Relaxed surfaces of Zr5Sc4 (R-3m)

Miller indices refer to the conventional cell with roughly a = 3.3 Å, c = 70.2 Å. A slab's termination, or an adsorbate's site, needn't be the most stable one. Unless it was free, the lattice is the bulk crystal's, which may come from another functional.

A (0001) slab (4 Sc and 5 Zr atoms, net moment 1.4 μB), relaxed in r2SCAN with the first 5 atoms held:
9
Lattice="3.2615 0 0 -1.6308 2.8246 0 0 0 35.7467" pbc="T T F"
Sc 1.631 0.942 12.712
Zr 0 1.883 15.323
Sc 1.631 0.942 17.882
Zr 0 1.883 20.536
Zr 1.631 0.942 23.034
Sc 0 0 7.575
Zr 0 1.883 10.031
Sc 0 1.883 25.71
Zr 1.631 0.942 28.177

A (0 1 -1 14) slab (20 Sc and 25 Zr atoms), relaxed in r2SCAN:
45
Lattice="3.2615 0 0 0 26.8209 0 0 0 25.5583" pbc="T T F"
Sc 0 16.107 7.599
Sc 1.631 22.047 7.628
Zr 0 1.017 7.824
Zr 1.631 7.012 7.891
Sc 1.631 3.782 8.092
Zr 1.631 18.801 8.118
Sc 0 9.768 8.237
Zr 0 12.996 8.155
Zr 0 24.747 8.154
Sc 1.631 14.779 10.031
Sc 0 20.654 10.049
Zr 0 5.696 10.128
Zr 1.631 26.585 10.122
Zr 1.631 11.566 10.294
Zr 0 17.534 10.416
Sc 0 2.496 10.528
Zr 1.631 23.389 10.453
Sc 1.631 8.387 10.649
Sc 0 13.372 12.456
Sc 1.631 19.262 12.524
Zr 0 25.095 12.546
Zr 1.631 4.234 12.613
Zr 0 10.162 12.779
Zr 1.631 16.091 12.945
Sc 1.631 1.064 13.034
Zr 0 22.053 13.011
Sc 0 6.953 13.102
Sc 1.631 11.938 14.909
Sc 0 17.83 15.03
Zr 0 2.791 15.143
Zr 1.631 23.758 15.104
Zr 1.631 8.759 15.264
Zr 0 14.629 15.43
Zr 1.631 20.562 15.433
Sc 1.631 5.546 15.528
Sc 0 26.492 15.509
Sc 0 10.557 17.32
Zr 1.631 1.524 17.441
Zr 0 7.329 17.403
Zr 0 22.398 17.403
Sc 1.631 16.544 17.465
Zr 1.631 13.313 17.668
Zr 0 19.31 17.732
Sc 1.631 25.099 17.929
Sc 0 4.218 17.959

A (1 0 -1 13) slab (20 Sc and 25 Zr atoms), relaxed in r2SCAN:
45
Lattice="3.2615 0 0 -1.6308 26.3709 0 0 0 25.7586" pbc="T T F"
Sc 1.631 17.337 7.572
Sc 0 23.245 7.678
Zr 0 2.704 7.862
Zr 1.631 8.673 7.903
Zr 0 14.695 8.018
Sc 0 5.947 8.142
Zr 1.631 20.551 8.117
Sc 1.631 11.85 8.22
Zr 1.631 0.111 8.26
Sc 0 18.628 10.013
Zr 1.631 3.985 10.142
Sc 1.631 24.52 10.137
Zr 0 9.954 10.189
Zr 1.631 15.861 10.346
Zr 0 21.804 10.444
Sc 1.631 7.223 10.606
Zr 0 1.328 10.655
Sc 0 13.137 10.701
Sc 1.631 19.945 12.515
Zr 0 5.311 12.676
Sc 0 25.804 12.678
Zr 1.631 11.279 12.757
Zr 0 17.193 12.879
Zr 1.631 23.108 13.002
Zr 1.631 2.704 13.083
Sc 0 8.582 13.081
Sc 1.631 14.442 13.243
Zr 1.631 6.688 15.103
Sc 0 21.25 15.058
Sc 0 0.793 15.152
Zr 0 12.582 15.314
Zr 1.631 18.526 15.412
Zr 0 4.031 15.617
Sc 1.631 9.867 15.621
Zr 0 24.433 15.57
Sc 0 15.759 15.745
Zr 0 7.905 17.499
Sc 1.631 22.537 17.538
Sc 1.631 2.068 17.616
Zr 1.631 13.836 17.642
Zr 0 19.691 17.74
Zr 1.631 5.312 17.897
Zr 1.631 25.714 17.855
Sc 0 11.143 18.08
Sc 1.631 17.05 18.187

A (0 1 -1 11) slab (32 Sc and 40 Zr atoms), relaxed in r2SCAN:
72
Lattice="3.2615 0 0 0 51.1028 0 0 0 25.3286" pbc="T T F"
Zr 0 51.066 7.559
Zr 1.631 45.1 7.983
Sc 0 47.939 7.986
Zr 0 19.77 8.306
Sc 1.631 22.411 8.454
Sc 1.631 41.941 8.529
Zr 0 39.17 8.601
Zr 1.631 13.765 8.725
Sc 0 16.524 8.791
Sc 0 7.973 8.891
Sc 1.631 33.402 8.989
Zr 1.631 10.704 9.226
Zr 0 36.139 9.212
Sc 1.631 1.976 9.265
Zr 0 4.845 9.61
Sc 0 27.456 9.589
Zr 1.631 30.213 9.828
Zr 1.631 49.945 9.822
Zr 0 44.05 10.36
Zr 0 24.398 10.458
Sc 1.631 46.794 10.525
Zr 1.631 18.605 10.656
Sc 0 21.327 10.966
Zr 1.631 38.173 11.006
Zr 0 12.679 11.085
Sc 0 40.947 11.124
Sc 1.631 15.451 11.326
Sc 1.631 6.758 11.407
Zr 0 9.592 11.624
Sc 0 32.279 11.55
Zr 1.631 35.097 11.644
Sc 0 0.887 11.815
Zr 1.631 3.654 11.974
Sc 1.631 26.436 12.189
Zr 0 29.209 12.228
Zr 0 48.749 12.49
Zr 1.631 23.325 12.838
Zr 1.631 42.865 13.1
Sc 0 45.638 13.139
Zr 0 17.318 13.357
Sc 1.631 20.085 13.515
Zr 1.631 11.38 13.704
Zr 0 36.978 13.684
Sc 1.631 39.795 13.777
Sc 0 14.214 13.921
Sc 0 5.521 14.003
Zr 1.631 8.291 14.241
Sc 1.631 31.127 14.204
Zr 0 33.902 14.322
Sc 1.631 50.747 14.363
Zr 0 2.365 14.675
Sc 0 25.28 14.804
Zr 1.631 47.675 14.87
Zr 1.631 28.025 14.968
Zr 0 22.13 15.508
Zr 0 41.861 15.5
Zr 1.631 16.125 15.72
Sc 1.631 44.617 15.739
Zr 0 10.269 16.103
Sc 0 18.995 16.065
Zr 1.631 35.935 16.116
Sc 0 38.673 16.338
Sc 1.631 12.999 16.437
Sc 1.631 4.445 16.533
Zr 0 7.21 16.601
Zr 1.631 32.904 16.726
Sc 0 30.133 16.799
Sc 0 49.662 16.874
Zr 1.631 1.199 17.026
Sc 1.631 24.136 17.343
Zr 0 26.975 17.344
Zr 1.631 21.009 17.77

A (10-11) slab (16 Sc and 20 Zr atoms), relaxed in r2SCAN:
36
Lattice="3.2615 0 0 -1.6308 23.3773 0 0 0 25.1385" pbc="T T F"
Sc 0 20.601 7.599
Sc 0 15.627 7.752
Zr 0 10.61 8.004
Zr 0 5.201 8.151
Zr 1.631 23.26 8.427
Zr 1.631 18.161 8.815
Sc 1.631 7.885 8.908
Zr 1.631 13.049 8.914
Sc 1.631 2.621 9.175
Sc 1.631 20.845 10.343
Sc 1.631 15.661 10.554
Zr 1.631 5.326 10.744
Zr 1.631 10.491 10.679
Zr 1.631 0.095 11.033
Zr 0 18.27 11.444
Zr 0 13.093 11.621
Sc 0 7.91 11.729
Sc 0 2.766 11.953
Sc 0 20.951 13.19
Sc 0 15.806 13.408
Zr 0 10.619 13.512
Zr 0 5.445 13.696
Zr 0 0.244 14.109
Zr 1.631 18.39 14.398
Zr 1.631 13.224 14.452
Sc 1.631 8.052 14.582
Sc 1.631 2.87 14.801
Sc 1.631 21.094 15.967
Zr 1.631 10.667 16.221
Sc 1.631 15.831 16.227
Zr 1.631 5.556 16.327
Zr 1.631 0.456 16.715
Zr 0 18.513 16.992
Zr 0 13.108 17.127
Sc 0 8.091 17.385
Sc 0 3.115 17.545

A (1 0 -1 10) slab (32 Sc and 40 Zr atoms), relaxed in r2SCAN:
72
Lattice="3.2615 0 0 0 50.369 0 0 0 25.5396" pbc="T T F"
Zr 0 4.945 7.518
Zr 1.631 2.428 7.659
Sc 0 8.159 8.19
Zr 1.631 10.892 8.25
Sc 0 33.262 8.413
Zr 1.631 35.944 8.377
Sc 1.631 19.534 8.822
Sc 1.631 44.622 8.812
Sc 1.631 13.988 8.889
Zr 0 16.84 8.963
Sc 1.631 39.104 8.992
Zr 0 41.939 9.009
Sc 0 0.206 9.399
Sc 0 25.404 9.535
Zr 1.631 47.735 9.589
Zr 1.631 22.671 9.705
Zr 1.631 5.99 9.947
Zr 0 3.273 10.158
Zr 1.631 31.234 10.326
Zr 0 28.574 10.387
Zr 0 11.899 10.668
Sc 1.631 9.158 10.767
Zr 0 37.053 10.773
Sc 1.631 34.301 10.96
Sc 0 45.716 11.346
Zr 1.631 17.737 11.374
Sc 0 20.557 11.391
Zr 1.631 42.877 11.413
Sc 0 14.998 11.493
Sc 0 40.154 11.579
Sc 1.631 1.186 12.017
Zr 0 48.819 11.993
Zr 0 23.675 12.115
Sc 1.631 26.446 12.089
Zr 0 7.097 12.579
Zr 1.631 4.401 12.713
Zr 0 32.239 12.83
Zr 1.631 29.542 12.957
Sc 0 10.194 13.44
Zr 1.631 12.964 13.408
Sc 0 35.453 13.532
Zr 1.631 38.19 13.562
Sc 1.631 21.64 14.029
Sc 1.631 46.855 13.978
Sc 1.631 16.082 14.131
Zr 0 18.901 14.146
Zr 0 44.132 14.145
Sc 1.631 41.292 14.211
Sc 0 2.342 14.587
Sc 0 27.478 14.764
Zr 1.631 49.959 14.78
Zr 1.631 24.738 14.857
Zr 1.631 8.069 15.147
Zr 0 5.41 15.214
Zr 1.631 33.364 15.387
Zr 0 30.645 15.591
Zr 0 13.97 15.817
Sc 1.631 11.239 15.992
Zr 0 39.271 15.967
Sc 1.631 36.429 16.153
Zr 1.631 45.071 16.549
Zr 1.631 19.797 16.558
Sc 0 22.647 16.634
Sc 0 47.909 16.563
Sc 0 17.104 16.7
Sc 0 42.387 16.746
Sc 1.631 3.385 17.132
Zr 0 0.702 17.173
Zr 0 25.74 17.278
Sc 1.631 28.473 17.343
Zr 0 34.204 17.887
Zr 1.631 31.686 18.022

A (01-12) slab (32 Sc and 40 Zr atoms), relaxed in r2SCAN with the first 30 atoms held:
72
Lattice="3.2615 0 0 0 46.8682 0 0 0 26.2618" pbc="T T F"
Zr 1.631 10.17 11.154
Zr 1.631 33.604 11.154
Sc 0 2.295 11.463
Sc 0 25.729 11.463
Sc 1.631 15.304 11.568
Sc 1.631 38.738 11.568
Sc 0 7.449 11.879
Sc 0 30.883 11.879
Sc 1.631 20.458 11.983
Sc 1.631 43.892 11.983
Zr 0 12.584 12.293
Zr 0 36.018 12.293
Zr 0 17.78 12.712
Zr 0 41.214 12.712
Zr 0 22.98 13.131
Zr 0 46.414 13.131
Zr 0 4.747 13.55
Zr 0 28.181 13.55
Zr 0 9.943 13.969
Zr 0 33.377 13.969
Sc 1.631 2.068 14.279
Sc 1.631 25.502 14.279
Sc 0 15.077 14.383
Sc 0 38.511 14.383
Sc 1.631 7.222 14.694
Sc 1.631 30.656 14.694
Sc 0 20.231 14.798
Sc 0 43.666 14.798
Zr 1.631 12.357 15.108
Zr 1.631 35.791 15.108
Zr 0 0.035 7.71
Zr 0 5.245 8.027
Zr 0 28.553 8.064
Zr 0 10.575 8.501
Zr 0 33.986 8.503
Sc 1.631 2.498 8.688
Sc 1.631 25.907 8.704
Sc 0 15.631 8.782
Sc 0 39.067 8.782
Sc 1.631 7.799 9.091
Sc 1.631 31.184 9.088
Sc 0 44.078 9.115
Sc 0 20.666 9.217
Zr 1.631 12.92 9.621
Zr 1.631 36.334 9.614
Zr 1.631 18.033 10.072
Zr 1.631 41.427 10.086
Zr 1.631 46.565 10.215
Zr 1.631 23.198 10.513
Zr 1.631 5.002 10.583
Zr 1.631 28.423 10.606
Zr 1.631 17.525 15.678
Zr 1.631 40.971 15.656
Zr 1.631 46.196 15.748
Zr 1.631 22.83 16.047
Zr 1.631 4.493 16.189
Zr 1.631 27.968 16.176
Zr 1.631 9.607 16.64
Zr 1.631 33.06 16.648
Sc 0 1.86 17.045
Sc 0 25.316 17.147
Sc 1.631 14.728 17.17
Sc 1.631 38.21 17.173
Sc 0 6.895 17.48
Sc 0 30.327 17.48
Sc 1.631 20.027 17.573
Sc 1.631 43.486 17.557
Zr 0 11.952 17.761
Zr 0 35.407 17.759
Zr 0 17.28 18.235
Zr 0 40.839 18.198
Zr 0 22.49 18.551

A (10-14) slab (16 Sc and 20 Zr atoms, net moment 1.6 μB), relaxed in r2SCAN with the first 15 atoms held:
36
Lattice="3.2615 0 0 0 23.66 0 0 0 25.8564" pbc="T T F"
Sc 0 8.277 10.811
Zr 1.631 0.45 11.119
Sc 0 16.282 11.427
Sc 0 3.172 11.634
Zr 1.631 18.959 11.95
Zr 0 11.197 12.247
Zr 1.631 13.812 12.779
Zr 0 6.05 13.077
Sc 1.631 21.837 13.393
Sc 1.631 8.727 13.599
Zr 0 0.899 13.908
Sc 1.631 16.732 14.216
Sc 1.631 3.622 14.422
Zr 0 19.408 14.738
Zr 1.631 11.646 15.036
Zr 0 5.239 7.645
Sc 1.631 20.891 7.935
Sc 1.631 7.865 8.072
Zr 0 23.597 8.54
Sc 1.631 15.844 8.683
Sc 1.631 2.707 8.894
Zr 0 18.531 9.319
Zr 1.631 10.749 9.555
Zr 0 13.441 10.104
Zr 1.631 5.57 10.199
Sc 0 21.397 10.635
Zr 0 14.32 15.554
Zr 1.631 6.452 15.69
Sc 0 22.274 16.104
Sc 0 9.168 16.388
Zr 1.631 1.386 16.505
Sc 0 17.165 16.968
Sc 0 4.132 17.103
Zr 1.631 19.868 17.37
Zr 0 12.076 17.689
Zr 1.631 14.569 18.16

A (01-18) slab (16 Sc and 20 Zr atoms), relaxed in r2SCAN:
36
Lattice="3.2615 0 0 0 24.5427 0 0 0 25.2389" pbc="T T F"
Zr 0 4.816 7.614
Sc 1.631 2.131 7.664
Sc 1.631 15.685 8.095
Zr 0 12.915 8.297
Zr 1.631 23.747 8.803
Zr 0 9.95 9.107
Sc 1.631 7.099 9.203
Sc 1.631 20.585 9.462
Zr 0 17.794 9.857
Zr 1.631 4.115 10.086
Sc 0 1.298 10.317
Sc 0 14.845 10.688
Zr 1.631 12.061 10.79
Zr 0 22.743 11.146
Zr 1.631 9.11 11.643
Sc 0 6.229 11.834
Sc 0 19.808 12.219
Zr 1.631 17.043 12.376
Zr 0 3.165 12.863
Sc 1.631 0.4 13.02
Sc 1.631 13.978 13.404
Zr 0 11.096 13.593
Zr 1.631 22.007 14.094
Zr 0 8.146 14.447
Sc 1.631 5.363 14.55
Sc 1.631 18.91 14.923
Zr 0 16.091 15.152
Zr 1.631 2.414 15.383
Sc 0 24.166 15.777
Sc 0 13.107 16.034
Zr 1.631 10.257 16.13
Zr 0 21.003 16.437
Zr 1.631 7.293 16.941
Sc 0 4.525 17.143
Zr 1.631 15.39 17.624
Sc 0 18.076 17.575

A (01-15) slab (16 Sc and 20 Zr atoms, net moment 1.2 μB), relaxed in r2SCAN with the first 13 atoms held:
36
Lattice="3.2615 0 0 1.6308 23.828 0 0 0 25.7531" pbc="T T F"
Zr 1.631 17.597 10.976
Zr 1.631 9.667 11.299
Sc 3.262 6.879 11.697
Zr 1.631 22.712 12.007
Sc 1.631 14.716 12.317
Zr 3.262 11.929 12.715
Zr 3.262 3.998 13.038
Sc 1.631 19.785 13.338
Sc 1.631 1.252 13.445
Zr 3.262 17.039 13.745
Zr 3.262 9.109 14.068
Sc 1.631 6.321 14.466
Zr 3.262 22.154 14.776
Zr 3.262 5.036 7.627
Sc 1.631 2.337 7.949
Sc 1.631 20.906 7.928
Zr 3.262 18.271 8.397
Zr 3.262 10.345 8.683
Sc 1.631 7.512 8.965
Zr 3.262 23.29 9.448
Sc 3.262 15.269 9.512
Zr 1.631 4.599 10.14
Zr 1.631 12.507 10.092
Sc 3.262 20.376 10.601
Sc 3.262 1.845 10.671
Sc 3.262 14.144 15.083
Zr 1.631 11.401 15.476
Zr 1.631 3.48 15.608
Sc 3.262 19.23 16.045
Sc 3.262 0.673 16.213
Zr 1.631 16.41 16.373
Zr 1.631 8.495 16.689
Sc 3.262 5.721 17.203
Zr 1.631 21.554 17.244
Sc 1.631 13.489 17.801
Zr 3.262 10.755 18.043

A (10-17) slab (16 Sc and 20 Zr atoms, net moment 1 μB), relaxed in r2SCAN with the first 18 atoms held:
36
Lattice="3.2615 0 0 -1.6308 24.2703 0 0 0 24.8667" pbc="T T F"
Sc 1.631 15.763 10.218
Zr 0 5.021 10.314
Zr 0 18.482 10.43
Sc 1.631 7.74 10.526
Sc 0 21.507 11.533
Zr 1.631 10.805 11.617
Zr 0 0 11.731
Zr 0 13.465 11.845
Sc 1.631 2.764 11.93
Sc 0 16.53 12.937
Zr 1.631 5.788 13.033
Zr 1.631 19.249 13.148
Sc 0 8.507 13.244
Zr 0 11.572 14.336
Sc 1.631 22.274 14.251
Zr 1.631 0.767 14.45
Sc 0 3.531 14.648
Zr 1.631 14.232 14.564
Sc 0 15.058 7.571
Zr 1.631 4.346 7.763
Sc 0 6.978 7.86
Zr 1.631 17.706 7.877
Sc 1.631 20.769 8.866
Zr 0 10.045 9.01
Zr 0 23.545 9.206
Sc 0 2.035 9.286
Zr 1.631 12.774 9.255
Zr 0 6.488 15.585
Sc 1.631 17.234 15.627
Zr 0 20.039 15.714
Sc 1.631 9.258 15.971
Zr 0 1.512 16.936
Zr 1.631 12.27 16.949
Sc 0 23.077 16.891
Zr 0 14.805 17.118
Sc 1.631 4.352 17.261

A (11-20) slab (28 Sc and 35 Zr atoms, net moment 0.9 μB), relaxed in r2SCAN:
63
Lattice="5.6492 0 0 1.8831 23.3583 0 0 0 24.7846" pbc="T T F"
Sc 2.182 2.691 7.518
Sc 2.156 7.766 7.476
Sc 5.391 15.632 7.483
Sc 5.359 20.638 7.524
Zr 2.034 18.168 7.642
Zr -0.001 -0.002 7.732
Zr 5.52 5.191 7.663
Zr 5.49 10.545 7.681
Zr 2.034 12.801 7.685
Sc 4.871 7.835 9.118
Sc 2.659 15.527 9.114
Zr 2.831 0 9.198
Sc 4.845 2.592 9.169
Zr 2.923 5.225 9.198
Zr 2.873 10.356 9.221
Zr 4.668 13.013 9.207
Zr 4.601 18.141 9.211
Sc 2.678 20.752 9.166
Sc 1.99 2.61 10.719
Zr 5.69 5.222 10.721
Sc 1.986 7.759 10.727
Sc 5.541 15.593 10.728
Zr 1.828 18.132 10.712
Sc 5.538 20.755 10.726
Zr 5.661 10.433 10.752
Zr 1.881 12.934 10.758
Zr 1.885 23.355 10.756
Zr 2.829 0.01 12.392
Sc 4.81 2.629 12.392
Zr 2.9 5.217 12.392
Sc 4.797 7.785 12.392
Zr 2.844 10.402 12.392
Zr 4.687 12.954 12.392
Sc 2.732 15.584 12.392
Zr 4.635 18.141 12.392
Sc 2.723 20.713 12.392
Zr 5.661 10.433 14.033
Zr 1.881 12.934 14.027
Zr 1.885 23.355 14.029
Sc 1.99 2.61 14.066
Zr 5.69 5.222 14.064
Sc 1.986 7.759 14.058
Sc 5.541 15.593 14.057
Zr 1.828 18.132 14.073
Sc 5.538 20.755 14.059
Zr 2.831 0 15.586
Sc 4.845 2.592 15.616
Zr 2.923 5.225 15.586
Zr 2.873 10.356 15.563
Zr 4.668 13.013 15.578
Zr 4.601 18.141 15.574
Sc 2.678 20.752 15.618
Sc 4.871 7.835 15.667
Sc 2.659 15.527 15.671
Zr -0.001 -0.002 17.053
Zr 5.52 5.191 17.122
Zr 5.49 10.545 17.104
Zr 2.034 12.801 17.099
Zr 2.034 18.168 17.143
Sc 2.182 2.691 17.266
Sc 2.156 7.766 17.309
Sc 5.391 15.632 17.302
Sc 5.359 20.638 17.261

A (11-23) slab (28 Sc and 35 Zr atoms, net moment 0.1 μB), relaxed in r2SCAN with the first 23 atoms held:
63
Lattice="5.6492 0 0 -0.9415 23.4152 0 0 0 26.2029" pbc="T T F"
Sc 0 20.475 11.114
Zr 1.883 23.074 11.295
Sc 4.708 2.259 11.477
Zr 2.825 4.864 11.659
Sc 4.708 7.417 11.837
Zr 2.825 10.064 12.022
Zr 4.708 12.556 12.196
Sc 2.825 15.203 12.38
Zr 4.708 17.756 12.559
Sc 2.825 20.361 12.741
Zr 4.708 22.961 12.922
Sc 1.883 2.145 13.104
Zr 0 4.75 13.285
Sc 1.883 7.303 13.464
Zr 0 9.951 13.648
Zr 1.883 12.442 13.822
Sc 0 15.09 14.007
Zr 1.883 17.643 14.185
Sc 0 20.248 14.367
Zr 1.883 22.847 14.549
Sc 4.708 2.032 14.73
Zr 2.825 4.637 14.912
Sc 4.708 7.19 15.09
Sc -0.191 15.959 7.54
Zr 2.132 18.129 7.874
Sc -0.235 20.572 7.908
Sc 4.915 2.607 8.282
Zr 1.892 23.277 8.284
Zr 2.613 5.057 8.58
Sc 4.893 7.609 8.593
Zr 2.641 10.39 8.962
Sc 2.767 15.287 9.028
Zr 4.942 12.685 9.078
Zr 4.63 18.006 9.46
Sc 2.752 20.606 9.558
Zr 4.702 23.176 9.746
Sc 1.953 2.364 9.897
Zr 0.038 4.972 10.14
Sc 1.971 7.579 10.225
Zr 0.021 10.089 10.477
Zr 1.849 12.71 10.684
Sc -0.084 15.256 10.667
Zr 1.889 17.799 10.874
Zr 2.845 9.885 15.312
Zr 4.734 12.41 15.493
Sc 2.736 14.973 15.615
Zr 4.663 17.548 15.693
Sc 2.757 20.151 15.937
Zr 4.714 22.74 16.095
Sc 1.947 1.904 16.296
Zr 0.044 4.534 16.434
Sc 1.995 7.107 16.697
Zr 0.061 9.624 16.767
Zr 1.813 12.28 17.081
Sc -0.274 14.951 17.326
Zr 2.126 17.472 17.276
Sc -0.212 19.892 17.559
Zr 1.88 22.638 17.562
Sc 4.941 1.902 17.938
Zr 2.631 4.384 17.972
Sc 4.939 6.916 18.336
Zr 2.658 9.649 18.325
Zr 4.765 11.853 18.447

A (11-26) slab (28 Sc and 35 Zr atoms), relaxed in r2SCAN:
63
Lattice="5.6492 0 0 1.8831 23.5849 0 0 0 26.8415" pbc="T T F"
Sc 5.358 15.894 7.635
Zr 2.041 17.989 8.116
Sc 5.327 20.358 8.28
Zr 2.712 10.441 8.637
Zr 1.893 23.026 8.786
Sc 2.143 2.214 8.926
Zr 4.892 12.583 8.967
Sc 2.654 15.089 9.083
Zr 5.467 4.659 9.33
Sc 2.196 7.209 9.51
Zr 4.521 17.752 9.718
Sc 2.669 20.321 9.947
Zr 5.697 9.842 9.988
Zr 4.707 22.856 10.238
Sc 4.846 1.871 10.516
Zr 1.767 12.437 10.605
Sc 5.463 14.971 10.726
Zr 2.94 4.472 10.92
Zr 1.783 17.45 11.093
Sc 4.862 7.037 11.195
Zr 2.837 9.606 11.511
Sc 5.553 20.104 11.483
Zr 1.884 22.695 11.801
Zr 4.641 12.156 11.997
Sc 2.001 1.662 12.071
Zr 5.737 4.268 12.364
Sc 2.711 14.797 12.449
Sc 1.98 6.852 12.793
Zr 4.658 17.279 12.811
Sc 2.724 19.808 13.102
Zr 5.641 9.451 13.163
Zr 4.708 22.457 13.42
Sc 4.812 1.519 13.738
Zr 1.895 11.878 13.679
Zr 2.88 4.051 14.03
Sc 5.555 14.478 14.05
Sc 4.825 6.533 14.393
Zr 1.798 17.063 14.478
Zr 2.895 9.174 14.848
Sc 5.534 19.667 14.77
Zr 1.886 22.218 15.038
Zr 4.699 11.726 15.333
Sc 1.982 1.226 15.356
Sc 2.673 14.294 15.647
Zr 5.752 3.879 15.746
Zr 4.595 16.858 15.922
Sc 2.073 6.359 16.117
Zr 5.769 8.892 16.235
Sc 2.69 19.458 16.324
Zr 4.711 22.058 16.601
Sc 4.867 1.007 16.892
Zr 1.838 11.491 16.854
Zr 3.015 3.576 17.122
Sc 5.338 14.121 17.335
Zr 2.069 16.672 17.512
Sc 4.883 6.241 17.76
Zr 2.64 8.751 17.879
Sc 5.392 19.117 17.914
Zr 1.876 21.888 18.054
Zr 4.826 10.884 18.206
Sc 2.208 0.97 18.559
Zr 5.494 3.338 18.723
Sc 2.179 5.429 19.207

A (1 1 -2 27) slab (32 Sc and 40 Zr atoms), relaxed in r2SCAN:
72
Lattice="5.6492 0 0 -0.9415 27.5867 0 0 0 24.7177" pbc="T T F"
Sc 2.811 4.535 7.642
Sc 0.98 10.66 7.566
Sc 0.962 16.837 7.56
Sc 1.892 25.858 7.645
Zr 1.903 13.759 7.732
Zr 1.89 1.398 7.783
Zr 1.877 7.54 7.793
Zr 1.944 19.896 7.824
Zr 0.853 22.773 7.84
Sc 3.771 16.007 8.84
Sc 0.025 3.679 8.89
Sc 3.748 9.816 8.859
Zr 4.791 12.932 8.891
Zr 4.845 19.122 8.893
Zr 4.641 0.584 8.971
Zr 4.685 6.733 9.005
Zr 3.612 22.08 9.023
Sc 4.751 25.109 8.957
Zr 1.901 12.054 10.194
Sc 2.824 2.845 10.321
Zr 1.873 5.902 10.303
Sc 0.95 8.977 10.269
Sc 0.956 15.14 10.279
Zr 1.887 18.217 10.273
Zr 0.932 27.35 10.256
Zr 0.859 21.247 10.409
Sc 1.852 24.335 10.379
Sc 3.772 14.227 11.542
Sc 0.002 1.952 11.635
Zr 4.714 5.042 11.627
Zr 4.717 11.203 11.579
Zr 4.733 17.322 11.623
Zr 3.713 20.274 11.647
Sc 3.773 8.119 11.652
Sc 4.656 23.437 11.749
Zr 3.794 26.48 11.672
Zr 1.854 10.295 13.047
Sc 0.993 13.339 12.968
Sc 2.816 1.07 13.067
Zr 1.876 4.147 13.092
Sc 0.939 7.237 13.083
Zr 1.936 16.504 13.071
Zr 0.914 19.454 13.092
Zr 0.931 25.573 13.139
Sc 1.876 22.549 13.175
Sc 3.797 12.441 14.339
Zr 4.79 15.53 14.308
Sc 5.64 0.212 14.45
Zr 4.717 3.287 14.416
Sc 3.766 6.344 14.398
Zr 3.763 18.559 14.443
Sc 4.693 21.636 14.439
Zr 4.716 9.426 14.462
Zr 3.748 24.721 14.523
Zr 1.905 2.456 15.715
Zr 1.948 8.605 15.747
Zr 2.037 14.696 15.694
Sc 0.916 5.51 15.829
Sc 0.898 11.667 15.761
Zr 0.803 17.653 15.824
Zr 0.858 23.843 15.827
Sc 1.878 20.769 15.877
Sc 1.901 26.96 15.859
Zr 4.713 1.648 16.927
Zr 4.699 7.792 16.935
Zr 4.796 14.004 16.876
Zr 3.704 16.881 16.892
Zr 3.745 23.016 16.986
Sc 3.779 4.654 17.078
Sc 3.757 10.918 17.073
Sc 4.687 19.939 17.157
Sc 4.67 26.115 17.152
